Relaxed crystal structures

Bi4FeS7 (C2/m), relaxed in r2SCAN:
{"group": "C2/m", "cell": {"a": 12.749, "b": 3.984, "c": 11.937, "beta": 104.32}, "sites": [["Bi", "4i", 0.1203, 0, 0.4234], ["Bi", "4i", 0.3175, 0, 0.1562], ["Fe", "2a", 0, 0, 0], ["S", "2d", 0, 0.5, 0.5], ["S", "4i", 0.0306, 0, 0.8102], ["S", "4i", 0.2535, 0, 0.6396], ["S", "4i", 0.3535, 0, 0.9505]]}

BiFeS2Cl (Pnma), relaxed in r2SCAN:
{"group": "Pnma", "cell": {"a": 9.244, "b": 3.825, "c": 12.262}, "sites": [["Fe", "4c", -0.0051, 0.25, 0.2509], ["Bi", "4c", 0.2103, 0.75, 0.0339], ["S", "4c", 0.2472, 0.25, 0.1843], ["S", "4c", 0.0498, 0.25, 0.8816], ["Cl", "4c", 0.4468, 0.25, 0.8826]]}

NaBi2FeS5 (Cccm), relaxed in r2SCAN:
{"group": "Cccm", "cell": {"a": 26.749, "b": 5.753, "c": 5.661}, "sites": [["Fe", "4a", 0, 0, 0.25], ["S", "8l", 0.0422, 0.2309, 0], ["Bi", "8l", 0.1478, 0.2287, 0], ["S", "8l", 0.1439, 0.7658, 0], ["S", "4e", 0.25, 0.25, 0], ["Na", "4f", 0.25, 0.75, 0]]}

Bi2Mn2S5 (R-3m), relaxed in r2SCAN:
{"group": "R-3m", "cell": {"a": 4.033, "c": 47.944}, "sites": [["S", "3a", 0, 0, 0], ["S", "6c", 0, 0, 0.1356], ["Mn", "6c", 0, 0, 0.1872], ["Bi", "6c", 0, 0, 0.2943], ["S", "6c", 0, 0, 0.4022]]}

AgBi2FeS5 (P2/m), relaxed in r2SCAN:
{"group": "P2/m", "cell": {"a": 7, "b": 3.951, "c": 16.148, "beta": 99.25}, "sites": [["Fe", "2m", 0.1797, 0, 0.0543], ["Ag", "2n", 0.6541, 0.5, 0.0735], ["S", "2m", 0.8822, 0, 0.0887], ["S", "2n", 0.3211, 0.5, 0.104], ["S", "2m", 0.5852, 0, 0.2905], ["S", "2n", 0.0825, 0.5, 0.2911], ["Bi", "2m", 0.2858, 0, 0.3812], ["Bi", "2n", 0.7858, 0.5, 0.3819], ["S", "1c", 0, 0, 0.5], ["S", "1h", 0.5, 0.5, 0.5]]}

LiBi2FeS5 (P2/m), relaxed in r2SCAN:
{"group": "P2/m", "cell": {"a": 6.997, "b": 3.949, "c": 15.891, "beta": 98.88}, "sites": [["Fe", "2m", 0.1826, 0, 0.0521], ["Li", "2n", 0.6844, 0.5, 0.0759], ["S", "2m", 0.8895, 0, 0.0917], ["S", "2n", 0.3371, 0.5, 0.0873], ["S", "2m", 0.2653, 0, 0.2885], ["S", "2n", 0.7634, 0.5, 0.2869], ["Bi", "2m", 0.628, 0, 0.3796], ["Bi", "2n", 0.1285, 0.5, 0.3799], ["S", "1c", 0, 0, 0.5], ["S", "1h", 0.5, 0.5, 0.5]]}

NaBi2FeS5 (P2/m), relaxed in r2SCAN:
{"group": "P2/m", "cell": {"a": 7.275, "b": 3.965, "c": 16.039, "beta": 105.8}, "sites": [["Fe", "2m", 0.193, 0, 0.0444], ["Na", "2n", 0.7158, 0.5, 0.1177], ["S", "2m", 0.945, 0, 0.099], ["S", "2n", 0.3408, 0.5, 0.0805], ["S", "2m", 0.7177, 0, 0.288], ["S", "2n", 0.2189, 0.5, 0.2907], ["Bi", "2m", 0.1036, 0, 0.3809], ["Bi", "2n", 0.5985, 0.5, 0.3791], ["S", "1f", 0, 0.5, 0.5], ["S", "1g", 0.5, 0, 0.5]]}

Bi2Mn2S5 (R-3m), relaxed in HSE06:
{"group": "R-3m", "cell": {"a": 4.059, "c": 51.076}, "sites": [["S", "3a", 0, 0, 0], ["S", "6c", 0, 0, 0.1371], ["Mn", "6c", 0, 0, 0.1866], ["Bi", "6c", 0, 0, 0.2972], ["S", "6c", 0, 0, 0.3966]]}

LiBi2FeS5 (C2/m), relaxed in r2SCAN:
{"group": "C2/m", "cell": {"a": 12.41, "b": 3.793, "c": 16.524, "beta": 88.35}, "sites": [["Fe", "2a", 0, 0, 0], ["Fe", "2d", 0, 0.5, 0.5], ["Li", "4i", 0.2344, 0.5, 0.1034], ["Bi", "4i", 0.458, 0, 0.1959], ["Bi", "4i", 0.2245, 0, 0.3776], ["S", "4i", 0.377, 0, 0.0513], ["S", "4i", 0.094, 0, 0.1235], ["S", "4i", 0.3075, 0.5, 0.2461], ["S", "4i", 0.0703, 0.5, 0.3637], ["S", "4i", 0.1283, 0, 0.5303]]}

LiBi2FeS5 (P2/m), relaxed in r2SCAN:
{"group": "P2/m", "cell": {"a": 6.976, "b": 3.939, "c": 16.066, "beta": 97.95}, "sites": [["Fe", "2m", 0.1802, 0, 0.0515], ["Li", "2n", 0.6797, 0.5, 0.0715], ["S", "2m", 0.8849, 0, 0.0904], ["S", "2n", 0.3338, 0.5, 0.0876], ["S", "2m", 0.5952, 0, 0.2894], ["S", "2n", 0.0935, 0.5, 0.2901], ["Bi", "2m", 0.2917, 0, 0.3809], ["Bi", "2n", 0.7919, 0.5, 0.3814], ["S", "1c", 0, 0, 0.5], ["S", "1h", 0.5, 0.5, 0.5]]}
